Relaxed structures from a DFT study of an adlayer of CO on Al-terminated Al3Ta(110)

They can include metastable forms and reference structures, such as a clean host or a free molecule. Learned potentials proposed many of the starting structures, and made any amorphous part.

A slab (Al66C19O19Ta18), relaxed in rev-vdW-DF2 with the first 48 atoms held:
122
Lattice="10.8783 0 0 -2.7196 12.8247 0 0 0 25" pbc="T T F"
Al 1.36 2.138 6
Al 4.079 2.138 6
Al 6.799 2.138 6
Al 9.518 2.138 6
Al -1.36 6.412 6
Al 1.36 6.412 6
Al 4.079 6.412 6
Al 6.799 6.412 6
Al -1.36 10.687 6
Al 1.36 10.687 6
Al 4.079 10.687 6
Al 6.799 10.687 6
Al 0 0 7.36
Ta 2.72 0 7.36
Al 5.439 0 7.36
Ta 8.159 0 7.36
Ta 0 4.275 7.36
Al 2.72 4.275 7.36
Ta 5.439 4.275 7.36
Al 8.159 4.275 7.36
Al 0 8.55 7.36
Ta 2.72 8.55 7.36
Al 5.439 8.55 7.36
Ta 8.159 8.55 7.36
Al 1.36 2.138 8.72
Al 4.079 2.138 8.72
Al 6.799 2.138 8.72
Al 9.518 2.138 8.72
Al -1.36 6.412 8.72
Al 1.36 6.412 8.72
Al 4.079 6.412 8.72
Al 6.799 6.412 8.72
Al -1.36 10.687 8.72
Al 1.36 10.687 8.72
Al 4.079 10.687 8.72
Al 6.799 10.687 8.72
Ta 0 0 10.079
Al 2.72 0 10.079
Ta 5.439 0 10.079
Al 8.159 0 10.079
Al 0 4.275 10.079
Ta 2.72 4.275 10.079
Al 5.439 4.275 10.079
Ta 8.159 4.275 10.079
Ta 0 8.55 10.079
Al 2.72 8.55 10.079
Ta 5.439 8.55 10.079
Al 8.159 8.55 10.079
Al 1.342 2.138 11.39
Al 4.066 2.162 11.419
Al -1.335 6.446 11.374
Al 1.36 6.42 11.394
Al 4.065 6.368 11.424
Al 6.762 6.415 11.43
Al -1.375 10.684 11.429
Al 1.348 10.691 11.431
Al 4.067 10.681 11.437
Al 6.79 10.689 11.438
Al 6.775 2.143 11.497
Al 9.499 2.137 11.464
Al 8.247 4.406 12.614
Al 10.79 0.054 12.937
Ta -0.003 4.301 12.854
Al 2.651 4.255 12.939
Al -0.035 8.549 12.891
Al 5.396 8.51 12.895
Ta 8.106 8.508 12.934
Ta 2.687 8.578 12.928
Ta -0.085 12.792 12.9
Al 2.641 12.819 12.874
Ta 5.369 12.812 12.962
Ta 5.335 4.242 13.059
Al 1.236 2.144 14.085
Al 1.375 6.418 14.1
Al -1.263 6.494 14.114
Al 4.108 6.465 14.139
Al -1.491 10.65 14.144
Al 6.677 10.654 14.145
Al 4.03 2.003 14.169
Al 9.386 2.228 14.246
C 7.165 4.28 14.184
Al 1.231 10.711 14.177
Al 3.962 10.682 14.167
Al 6.858 6.313 14.297
Al 6.622 1.81 14.562
C -0.431 4.302 14.832
O 7.783 3.211 14.949
C -0.447 12.77 14.903
C 4.744 4.18 15.01
C 7.876 8.541 14.966
C 2.443 8.615 14.953
C 5.377 12.665 14.978
C -0.236 10.147 15.719
C 5.163 10.064 15.719
C 7.9 11.14 15.721
C 2.515 11.29 15.709
C 1.626 2.623 15.974
O -0.659 4.312 16.014
C 1.716 6.007 16.031
C 4.101 1.647 16.145
C -1.029 6.794 16.094
C 4.413 6.784 16.093
O 7.758 8.531 16.148
O 2.312 8.602 16.136
O -0.664 12.806 16.074
O 4.597 4.183 16.191
O 5.368 12.543 16.175
C 9.734 1.781 16.259
C 7.212 5.941 16.272
C 6.822 1.727 16.712
O 5.222 9.611 16.792
O -0.212 9.807 16.837
O 7.946 11.478 16.837
O 2.566 11.719 16.798
O 1.669 2.939 17.078
O 1.783 5.753 17.147
O -0.87 7.035 17.203
O 4.519 6.956 17.222
O 4.078 1.464 17.278
O 10.059 1.551 17.328
O 7.27 5.375 17.269
O 6.756 1.901 17.835

A slab (Al66C19O19Ta18), relaxed in rev-vdW-DF2 with the first 48 atoms held:
122
Lattice="10.8783 0 0 -2.7196 12.8247 0 0 0 25" pbc="T T F"
Al 1.36 2.138 6
Al 4.079 2.138 6
Al 6.799 2.138 6
Al 9.518 2.138 6
Al -1.36 6.412 6
Al 1.36 6.412 6
Al 4.079 6.412 6
Al 6.799 6.412 6
Al -1.36 10.687 6
Al 1.36 10.687 6
Al 4.079 10.687 6
Al 6.799 10.687 6
Al 0 0 7.36
Ta 2.72 0 7.36
Al 5.439 0 7.36
Ta 8.159 0 7.36
Ta 0 4.275 7.36
Al 2.72 4.275 7.36
Ta 5.439 4.275 7.36
Al 8.159 4.275 7.36
Al 0 8.55 7.36
Ta 2.72 8.55 7.36
Al 5.439 8.55 7.36
Ta 8.159 8.55 7.36
Al 1.36 2.138 8.72
Al 4.079 2.138 8.72
Al 6.799 2.138 8.72
Al 9.518 2.138 8.72
Al -1.36 6.412 8.72
Al 1.36 6.412 8.72
Al 4.079 6.412 8.72
Al 6.799 6.412 8.72
Al -1.36 10.687 8.72
Al 1.36 10.687 8.72
Al 4.079 10.687 8.72
Al 6.799 10.687 8.72
Ta 0 0 10.079
Al 2.72 0 10.079
Ta 5.439 0 10.079
Al 8.159 0 10.079
Al 0 4.275 10.079
Ta 2.72 4.275 10.079
Al 5.439 4.275 10.079
Ta 8.159 4.275 10.079
Ta 0 8.55 10.079
Al 2.72 8.55 10.079
Ta 5.439 8.55 10.079
Al 8.159 8.55 10.079
Al 1.347 2.139 11.39
Al 4.07 2.162 11.421
Al -1.33 6.446 11.375
Al 1.366 6.418 11.393
Al 4.07 6.369 11.425
Al 6.767 6.415 11.431
Al -1.371 10.685 11.43
Al 1.353 10.693 11.429
Al 4.072 10.681 11.437
Al 6.795 10.689 11.438
Al 6.779 2.143 11.497
Al 9.504 2.138 11.466
Al 8.257 4.405 12.615
Al 10.805 0.058 12.938
Ta 0.008 4.302 12.856
Al 2.663 4.252 12.941
Al -0.018 8.548 12.889
Al 5.414 8.507 12.893
Ta 8.125 8.512 12.932
Ta 2.705 8.578 12.926
Ta -0.069 12.794 12.901
Al 2.656 12.823 12.875
Ta 5.348 4.247 13.044
Ta 5.385 12.812 12.958
Al 1.249 2.142 14.089
Al 1.392 6.42 14.097
Al -1.246 6.498 14.114
Al 4.125 6.462 14.138
Al -1.463 10.652 14.144
Al 6.702 10.653 14.145
Al 4.048 2.012 14.176
C 7.175 4.291 14.186
Al 1.257 10.707 14.172
Al 3.985 10.68 14.166
Al 9.397 2.232 14.252
Al 6.877 6.321 14.304
Al 6.639 1.8 14.568
C -0.419 4.306 14.834
O 7.784 3.216 14.949
C -0.383 12.765 14.913
C 4.8 4.194 15.006
C 2.476 8.616 14.954
C 7.917 8.555 14.967
C 5.414 12.66 14.972
C -0.188 10.148 15.718
C 5.215 10.065 15.711
C 7.963 11.161 15.702
C 2.558 11.307 15.69
C 1.622 2.608 15.984
O -0.644 4.319 16.016
C 1.763 5.996 16.018
C -0.986 6.804 16.091
C 4.458 6.787 16.087
O 2.355 8.608 16.137
O -0.569 12.795 16.088
C 4.117 1.696 16.166
O 4.679 4.198 16.189
O 7.814 8.552 16.151
O 5.421 12.536 16.169
C 9.72 1.8 16.28
C 7.271 5.956 16.275
C 6.854 1.7 16.709
O 5.27 9.607 16.782
O -0.17 9.808 16.836
O 7.995 11.533 16.809
O 2.598 11.786 16.759
O 1.655 2.919 17.089
O 1.842 5.731 17.131
O -0.81 7.045 17.198
O 4.568 6.961 17.215
O 4.101 1.546 17.303
O 7.337 5.383 17.268
O 10.044 1.593 17.354
O 6.783 1.86 17.834

A slab (Al66C19O19Ta18), relaxed in rev-vdW-DF2 with the first 48 atoms held:
122
Lattice="10.8783 0 0 -2.7196 12.8247 0 0 0 25" pbc="T T F"
Al 1.36 2.138 6
Al 4.079 2.138 6
Al 6.799 2.138 6
Al 9.518 2.138 6
Al -1.36 6.412 6
Al 1.36 6.412 6
Al 4.079 6.412 6
Al 6.799 6.412 6
Al -1.36 10.687 6
Al 1.36 10.687 6
Al 4.079 10.687 6
Al 6.799 10.687 6
Al 0 0 7.36
Ta 2.72 0 7.36
Al 5.439 0 7.36
Ta 8.159 0 7.36
Ta 0 4.275 7.36
Al 2.72 4.275 7.36
Ta 5.439 4.275 7.36
Al 8.159 4.275 7.36
Al 0 8.55 7.36
Ta 2.72 8.55 7.36
Al 5.439 8.55 7.36
Ta 8.159 8.55 7.36
Al 1.36 2.138 8.72
Al 4.079 2.138 8.72
Al 6.799 2.138 8.72
Al 9.518 2.138 8.72
Al -1.36 6.412 8.72
Al 1.36 6.412 8.72
Al 4.079 6.412 8.72
Al 6.799 6.412 8.72
Al -1.36 10.687 8.72
Al 1.36 10.687 8.72
Al 4.079 10.687 8.72
Al 6.799 10.687 8.72
Ta 0 0 10.079
Al 2.72 0 10.079
Ta 5.439 0 10.079
Al 8.159 0 10.079
Al 0 4.275 10.079
Ta 2.72 4.275 10.079
Al 5.439 4.275 10.079
Ta 8.159 4.275 10.079
Ta 0 8.55 10.079
Al 2.72 8.55 10.079
Ta 5.439 8.55 10.079
Al 8.159 8.55 10.079
Al 1.325 2.116 11.405
Al -1.366 6.444 11.382
Al 1.34 6.422 11.399
Al 4.048 6.373 11.432
Al 6.744 6.405 11.443
Al -1.382 10.703 11.408
Al 1.344 10.695 11.42
Al 6.786 10.68 11.419
Al 9.485 2.143 11.47
Al 4.027 2.155 11.506
Al 6.78 2.156 11.475
Al 4.077 10.67 11.464
Al 8.171 4.402 12.634
Al 2.735 12.802 12.58
Ta 8.127 0.014 12.906
Al 10.783 0.014 12.942
Ta -0.057 4.299 12.875
Al -0.081 8.514 12.927
Ta 2.659 8.587 12.95
Ta 2.61 0.003 13.009
Al 2.596 4.266 12.956
Ta 8.049 8.463 12.966
Al 5.357 8.603 13.047
Ta 5.247 4.136 13.267
Al 1.15 2.197 14.104
Al 1.333 6.419 14.111
Al -1.323 6.477 14.127
Al -1.436 10.531 14.136
Al 1.177 10.666 14.105
Al 6.709 10.729 14.143
C 7.11 4.082 14.22
Al 4.056 6.473 14.153
C 4.663 0.195 14.321
Al 9.306 2.161 14.253
Al 6.791 6.216 14.287
Al 3.962 10.779 14.301
Al 6.389 1.734 14.414
Al 3.781 1.99 14.521
C -0.541 4.29 14.843
C 7.872 0.001 14.894
C 7.587 8.468 14.944
C 2.219 8.71 14.93
C -0.942 12.784 14.872
O 7.725 3.019 14.964
O 2.347 11.75 15.031
C 4.561 4.104 15.194
C 1.53 2.685 15.973
O -0.809 4.309 16.017
C -0.912 10.118 16.004
O -1.296 12.794 16.017
C 1.578 6.092 16.074
C -1.164 6.821 16.095
C 4.283 6.895 16.087
O 7.292 8.474 16.105
O 1.915 8.777 16.089
C 7.152 11.087 16.066
O 4.983 12.801 16.11
C 9.732 1.73 16.262
C 7.027 5.84 16.261
C 4.319 10.306 16.279
O 4.342 4.196 16.36
C 3.897 1.376 16.585
C 6.272 1.928 16.658
O 1.628 3.024 17.076
O -0.662 9.94 17.113
O 1.608 5.888 17.203
O -1.113 7.114 17.205
O 4.388 7.187 17.194
O 7.311 11.28 17.185
O 10.005 1.483 17.341
O 7.109 5.369 17.303
O 3.73 0.643 17.449
O 4.542 10.002 17.356
O 6.545 2.223 17.724

A slab (Al66C21O21Ta18), relaxed in rev-vdW-DF2 with the first 48 atoms held:
126
Lattice="10.8783 0 0 -2.7196 12.8247 0 0 0 25" pbc="T T F"
Al 1.36 2.138 6
Al 4.079 2.138 6
Al 6.799 2.138 6
Al 9.518 2.138 6
Al -1.36 6.412 6
Al 1.36 6.412 6
Al 4.079 6.412 6
Al 6.799 6.412 6
Al -1.36 10.687 6
Al 1.36 10.687 6
Al 4.079 10.687 6
Al 6.799 10.687 6
Al 0 0 7.36
Ta 2.72 0 7.36
Al 5.439 0 7.36
Ta 8.159 0 7.36
Ta 0 4.275 7.36
Al 2.72 4.275 7.36
Ta 5.439 4.275 7.36
Al 8.159 4.275 7.36
Al 0 8.55 7.36
Ta 2.72 8.55 7.36
Al 5.439 8.55 7.36
Ta 8.159 8.55 7.36
Al 1.36 2.138 8.72
Al 4.079 2.138 8.72
Al 6.799 2.138 8.72
Al 9.518 2.138 8.72
Al -1.36 6.412 8.72
Al 1.36 6.412 8.72
Al 4.079 6.412 8.72
Al 6.799 6.412 8.72
Al -1.36 10.687 8.72
Al 1.36 10.687 8.72
Al 4.079 10.687 8.72
Al 6.799 10.687 8.72
Ta 0 0 10.079
Al 2.72 0 10.079
Ta 5.439 0 10.079
Al 8.159 0 10.079
Al 0 4.275 10.079
Ta 2.72 4.275 10.079
Al 5.439 4.275 10.079
Ta 8.159 4.275 10.079
Ta 0 8.55 10.079
Al 2.72 8.55 10.079
Ta 5.439 8.55 10.079
Al 8.159 8.55 10.079
Al 6.828 2.158 11.446
Al 1.384 6.364 11.418
Al 4.075 6.448 11.367
Al 9.506 6.351 11.42
Al -1.351 10.695 11.415
Al 6.762 10.739 11.385
Al 1.394 2.139 11.46
Al 4.099 2.151 11.474
Al 6.798 6.476 11.454
Al 1.358 10.609 11.484
Al 4.061 10.647 11.511
Al 9.486 2.195 11.678
Ta 5.518 4.347 12.723
Al -0.114 8.311 12.651
Al 0.143 0.002 12.848
Ta 2.651 8.431 12.769
Ta 8.041 8.698 12.766
Al 2.812 12.694 12.779
Ta 0.14 4.239 12.918
Al 2.838 4.365 12.903
Ta 0.101 12.748 12.894
Ta 5.554 12.821 12.872
Al 8.205 4.499 13.055
Al 5.274 8.715 13.216
C 9.432 3.123 13.864
Al 4.943 2.107 14.05
Al 4.297 6.394 14.046
Al -1.198 10.554 14.142
Al 6.835 10.722 14.095
Al 1.906 2.138 14.208
Al 6.936 6.673 14.241
C 6.505 0.823 14.282
Al 1.663 10.648 14.271
O 8.493 5.75 14.403
C 0.722 8.087 14.381
C 9.469 0.203 14.511
C 6.361 3.947 14.451
C 1.074 4.964 14.494
C 8.637 8.457 14.618
C 3.385 9.453 14.593
Al -0.79 6.614 14.733
Al 7.942 2.114 14.794
O 0.297 9.525 14.793
C 3.152 0.097 14.894
Al 4.348 11.165 14.956
Al 2.186 7.325 15.422
O 3.557 12.702 15.367
O 6.933 3.609 15.533
Al -0.503 3.656 15.548
O 1.716 5.497 15.491
O 10.063 0.406 15.571
C 3.832 2.744 15.604
O 9.112 8.103 15.718
O 3.205 8.791 15.829
C 4.31 6.189 16.013
C 6.883 10.209 16.017
O 3.341 0.224 16.066
C -1.567 11.146 16.068
C 1.001 2.335 16.15
C 6.968 6.719 16.359
C -0.656 5.589 16.558
C 1.603 10.881 16.579
O 3.805 3.241 16.66
C 8.114 1.492 16.781
O 6.999 9.685 17.05
C 4.377 10.754 17.064
O -1.611 11.538 17.141
O 1.328 1.941 17.213
O 4.257 6.094 17.175
C 9.358 3.17 17.332
O 6.939 6.582 17.487
C 1.716 7.473 17.555
O 7.879 0.872 17.725
O -0.693 5.9 17.699
O 1.411 10.753 17.693
O 4.56 10.533 18.164
O 9.387 3.461 18.454
O 1.53 7.756 18.631

A slab (Al66C21O21Ta18), relaxed in rev-vdW-DF2 with the first 48 atoms held:
126
Lattice="10.8783 0 0 -2.7196 12.8247 0 0 0 25" pbc="T T F"
Al 1.36 2.138 6
Al 4.079 2.138 6
Al 6.799 2.138 6
Al 9.518 2.138 6
Al -1.36 6.412 6
Al 1.36 6.412 6
Al 4.079 6.412 6
Al 6.799 6.412 6
Al -1.36 10.687 6
Al 1.36 10.687 6
Al 4.079 10.687 6
Al 6.799 10.687 6
Al 0 0 7.36
Ta 2.72 0 7.36
Al 5.439 0 7.36
Ta 8.159 0 7.36
Ta 0 4.275 7.36
Al 2.72 4.275 7.36
Ta 5.439 4.275 7.36
Al 8.159 4.275 7.36
Al 0 8.55 7.36
Ta 2.72 8.55 7.36
Al 5.439 8.55 7.36
Ta 8.159 8.55 7.36
Al 1.36 2.138 8.72
Al 4.079 2.138 8.72
Al 6.799 2.138 8.72
Al 9.518 2.138 8.72
Al -1.36 6.412 8.72
Al 1.36 6.412 8.72
Al 4.079 6.412 8.72
Al 6.799 6.412 8.72
Al -1.36 10.687 8.72
Al 1.36 10.687 8.72
Al 4.079 10.687 8.72
Al 6.799 10.687 8.72
Ta 0 0 10.079
Al 2.72 0 10.079
Ta 5.439 0 10.079
Al 8.159 0 10.079
Al 0 4.275 10.079
Ta 2.72 4.275 10.079
Al 5.439 4.275 10.079
Ta 8.159 4.275 10.079
Ta 0 8.55 10.079
Al 2.72 8.55 10.079
Ta 5.439 8.55 10.079
Al 8.159 8.55 10.079
Al 1.368 2.179 11.436
Al 4.063 2.156 11.437
Al 4.062 6.393 11.389
Al 6.763 6.466 11.446
Al -1.377 10.708 11.416
Al 6.774 2.16 11.466
Al 9.525 2.16 11.498
Al 1.38 6.343 11.452
Al -1.336 6.409 11.474
Al 1.384 10.645 11.458
Al 6.785 10.733 11.469
Al 4.101 10.662 11.61
Al 8.075 4.373 12.565
Ta 2.721 8.418 12.729
Al 0.011 0.062 12.837
Ta 5.385 4.344 12.825
Al -0.079 8.662 12.771
Al 2.711 12.682 12.848
Ta -0.012 12.799 12.837
Ta 8.133 8.551 12.914
Al 5.397 8.568 12.982
Ta 8.157 0.183 13.055
Ta 0.015 4.285 13.154
Al 2.775 4.191 13.368
Al 4.369 2.026 14.123
Al 4.156 6.498 14.122
Al -1.332 10.718 14.144
Al 1.465 2.007 14.195
Al 6.612 10.716 14.176
Al 7.12 2.686 14.325
C 8.835 3.897 14.266
Al 1.453 6.36 14.271
Al 6.874 6.365 14.296
Al -1.304 6.543 14.34
C 1.128 8.338 14.258
C 6.164 0.967 14.386
Al 1.631 10.706 14.399
Al 9.683 2.017 14.469
C 5.53 4.372 14.823
O 2.261 9.015 14.777
C 0.166 12.729 14.842
O 8.386 5.175 14.946
C 8.108 8.75 14.927
C 5.711 12.705 14.992
C 0.101 4.365 15.188
C 2.801 4.256 15.436
C 5.125 9.967 15.515
C 8.172 11.424 15.515
O 5.859 0.423 15.644
C -0.008 10.174 15.746
Al 3.838 11.61 15.676
O 5.573 4.398 16.039
O 0.251 12.629 16.038
C 4.248 6.65 16.143
O 8.079 8.872 16.117
C 1.477 1.871 16.201
O 5.216 9.019 16.24
O 5.5 12.539 16.217
C 4.359 2.002 16.267
C 1.555 6.775 16.312
O 0.023 4.373 16.369
C 6.936 6.644 16.393
C -1.203 6.88 16.442
C 9.648 1.877 16.53
O 8.201 12.055 16.513
C 7.212 2.651 16.565
O 2.772 4.341 16.599
O -0.119 9.686 16.808
O 1.519 1.915 17.345
O 4.204 6.729 17.286
O 1.583 7.29 17.33
O 4.292 2.063 17.401
O 6.851 6.629 17.532
C 2.955 10.943 17.458
O -1.136 6.881 17.578
O 9.818 1.826 17.66
O 7.143 2.695 17.701
O 2.46 10.223 18.188

A slab (Al66C21O21Ta18), relaxed in rev-vdW-DF2 with the first 48 atoms held:
126
Lattice="10.8783 0 0 -2.7196 12.8247 0 0 0 25" pbc="T T F"
Al 1.36 2.138 6
Al 4.079 2.138 6
Al 6.799 2.138 6
Al 9.518 2.138 6
Al -1.36 6.412 6
Al 1.36 6.412 6
Al 4.079 6.412 6
Al 6.799 6.412 6
Al -1.36 10.687 6
Al 1.36 10.687 6
Al 4.079 10.687 6
Al 6.799 10.687 6
Al 0 0 7.36
Ta 2.72 0 7.36
Al 5.439 0 7.36
Ta 8.159 0 7.36
Ta 0 4.275 7.36
Al 2.72 4.275 7.36
Ta 5.439 4.275 7.36
Al 8.159 4.275 7.36
Al 0 8.55 7.36
Ta 2.72 8.55 7.36
Al 5.439 8.55 7.36
Ta 8.159 8.55 7.36
Al 1.36 2.138 8.72
Al 4.079 2.138 8.72
Al 6.799 2.138 8.72
Al 9.518 2.138 8.72
Al -1.36 6.412 8.72
Al 1.36 6.412 8.72
Al 4.079 6.412 8.72
Al 6.799 6.412 8.72
Al -1.36 10.687 8.72
Al 1.36 10.687 8.72
Al 4.079 10.687 8.72
Al 6.799 10.687 8.72
Ta 0 0 10.079
Al 2.72 0 10.079
Ta 5.439 0 10.079
Al 8.159 0 10.079
Al 0 4.275 10.079
Ta 2.72 4.275 10.079
Al 5.439 4.275 10.079
Ta 8.159 4.275 10.079
Ta 0 8.55 10.079
Al 2.72 8.55 10.079
Ta 5.439 8.55 10.079
Al 8.159 8.55 10.079
Al 1.377 2.133 11.439
Al 9.512 2.114 11.431
Al -1.383 10.71 11.365
Al 1.372 10.702 11.372
Al 4.066 10.729 11.377
Al 6.794 10.682 11.388
Al 6.782 2.132 11.478
Al -1.343 6.428 11.451
Al 1.359 6.407 11.511
Al 4.117 6.421 11.499
Al 4.058 2.163 11.592
Al 6.79 6.416 11.554
Al -0.011 8.71 12.71
Al 5.419 8.675 12.738
Ta 0.016 4.223 12.766
Ta 5.477 4.253 12.752
Al 8.161 4.348 12.831
Ta -0.057 12.759 12.8
Al 10.861 0.034 12.879
Al 2.753 4.399 12.929
Ta 5.449 12.798 12.901
Ta 2.773 8.517 13.009
Al 5.397 0.18 13.065
Ta 8.235 8.521 13.067
C 1.148 7.72 13.984
C 6.655 7.709 13.999
Al 9.443 2.254 14.121
Al -0.966 6.392 14.135
Al 4.037 10.742 14.134
Al -1.397 10.784 14.128
Al 1.407 10.79 14.077
Al 6.831 10.759 14.118
Al 1.52 2.114 14.166
Al 6.759 2.381 14.248
Al 4.362 6.325 14.321
C 0.49 4.508 14.662
C 2.892 0.102 14.824
C 8.364 0.073 14.951
O 6.115 7.022 14.998
C 2.954 8.173 14.966
C 8.905 8.472 14.991
Al 4.339 3.599 15.131
O 0.612 7.136 15.066
C 5.716 0.953 15.191
Al 6.821 5.134 15.188
C -0.039 1.764 15.574
C 8.825 5.726 15.762
C 7.763 3.212 15.945
O 0.793 4.736 15.852
C 3.638 5.295 15.891
C 6.48 10.019 15.922
C 0.934 10.295 15.946
O 2.992 0.073 16.006
C 2.632 2.664 15.97
O 8.461 0.014 16.131
C 3.828 10.689 16.135
C -1.809 11.162 16.065
O 5.606 0.267 16.151
O 2.706 7.959 16.16
O -1.741 8.492 16.155
Al 1.71 6.289 16.352
O -0.059 1.55 16.733
C 5.205 2.951 16.877
O 9.258 5.663 16.881
O 6.448 9.487 16.943
O 8.221 2.962 17.009
O 0.846 9.951 17.042
O 2.303 2.636 17.098
O 3.119 5.53 17.113
C 6.092 5.471 17.095
O -1.986 11.422 17.167
O 3.712 10.509 17.261
O 5.345 2.547 17.94
C 0.494 6.879 17.953
O 5.827 5.715 18.179
O -0.023 7.334 18.849
C 0.315 3.982 19.081
O 0.047 3.005 19.584

A slab (Al66C21O21Ta18), relaxed in rev-vdW-DF2 with the first 48 atoms held:
126
Lattice="10.8783 0 0 -2.7196 12.8247 0 0 0 25" pbc="T T F"
Al 1.36 2.138 6
Al 4.079 2.138 6
Al 6.799 2.138 6
Al 9.518 2.138 6
Al -1.36 6.412 6
Al 1.36 6.412 6
Al 4.079 6.412 6
Al 6.799 6.412 6
Al -1.36 10.687 6
Al 1.36 10.687 6
Al 4.079 10.687 6
Al 6.799 10.687 6
Al 0 0 7.36
Ta 2.72 0 7.36
Al 5.439 0 7.36
Ta 8.159 0 7.36
Ta 0 4.275 7.36
Al 2.72 4.275 7.36
Ta 5.439 4.275 7.36
Al 8.159 4.275 7.36
Al 0 8.55 7.36
Ta 2.72 8.55 7.36
Al 5.439 8.55 7.36
Ta 8.159 8.55 7.36
Al 1.36 2.138 8.72
Al 4.079 2.138 8.72
Al 6.799 2.138 8.72
Al 9.518 2.138 8.72
Al -1.36 6.412 8.72
Al 1.36 6.412 8.72
Al 4.079 6.412 8.72
Al 6.799 6.412 8.72
Al -1.36 10.687 8.72
Al 1.36 10.687 8.72
Al 4.079 10.687 8.72
Al 6.799 10.687 8.72
Ta 0 0 10.079
Al 2.72 0 10.079
Ta 5.439 0 10.079
Al 8.159 0 10.079
Al 0 4.275 10.079
Ta 2.72 4.275 10.079
Al 5.439 4.275 10.079
Ta 8.159 4.275 10.079
Ta 0 8.55 10.079
Al 2.72 8.55 10.079
Ta 5.439 8.55 10.079
Al 8.159 8.55 10.079
Al 1.369 2.179 11.436
Al 4.064 2.156 11.438
Al 4.064 6.393 11.389
Al 6.764 6.467 11.446
Al -1.376 10.709 11.416
Al 6.776 2.16 11.466
Al 9.526 2.16 11.498
Al 1.382 6.344 11.451
Al -1.335 6.409 11.475
Al 1.386 10.645 11.458
Al 6.787 10.733 11.469
Al 4.102 10.662 11.61
Al 8.077 4.374 12.565
Ta 2.724 8.418 12.729
Al 0.015 0.062 12.837
Ta 5.387 4.343 12.825
Al -0.075 8.663 12.77
Al 2.714 12.683 12.849
Ta -0.008 12.8 12.837
Ta 8.136 8.551 12.914
Al 5.4 8.571 12.984
Ta 8.16 0.182 13.055
Ta 0.018 4.285 13.155
Al 2.778 4.189 13.367
Al 4.373 2.025 14.125
Al 4.161 6.498 14.122
Al -1.323 10.718 14.146
Al 1.468 2.006 14.196
Al 6.621 10.716 14.174
Al 7.123 2.685 14.325
C 8.838 3.896 14.266
Al 1.458 6.357 14.271
Al 6.878 6.365 14.296
Al -1.299 6.543 14.339
C 1.129 8.334 14.257
C 6.168 0.966 14.388
Al 1.638 10.705 14.4
Al 9.686 2.017 14.468
C 5.534 4.372 14.823
O 2.26 9.013 14.779
C 0.171 12.731 14.841
O 8.388 5.177 14.944
C 8.116 8.75 14.927
C 5.718 12.704 14.991
C 0.105 4.364 15.188
C 2.806 4.255 15.435
C 5.135 9.963 15.508
C 8.181 11.423 15.517
O 5.865 0.42 15.645
Al 3.85 11.608 15.671
C 0.004 10.179 15.752
O 5.577 4.399 16.038
O 0.258 12.632 16.037
C 4.25 6.652 16.143
O 8.09 8.872 16.117
C 1.483 1.87 16.203
O 5.228 9.015 16.235
O 5.508 12.538 16.217
C 4.364 2 16.269
C 1.56 6.773 16.311
O 0.028 4.372 16.37
C 6.939 6.646 16.392
C -1.199 6.88 16.441
C 9.654 1.877 16.529
O 8.208 12.054 16.515
C 7.218 2.653 16.564
O 2.779 4.341 16.598
O -0.109 9.695 16.815
O 1.525 1.916 17.346
O 4.207 6.733 17.286
O 1.584 7.286 17.331
O 4.3 2.063 17.403
O 6.854 6.632 17.531
C 3.002 10.918 17.462
O -1.132 6.88 17.576
O 9.824 1.826 17.659
O 7.151 2.7 17.701
O 2.541 10.168 18.183
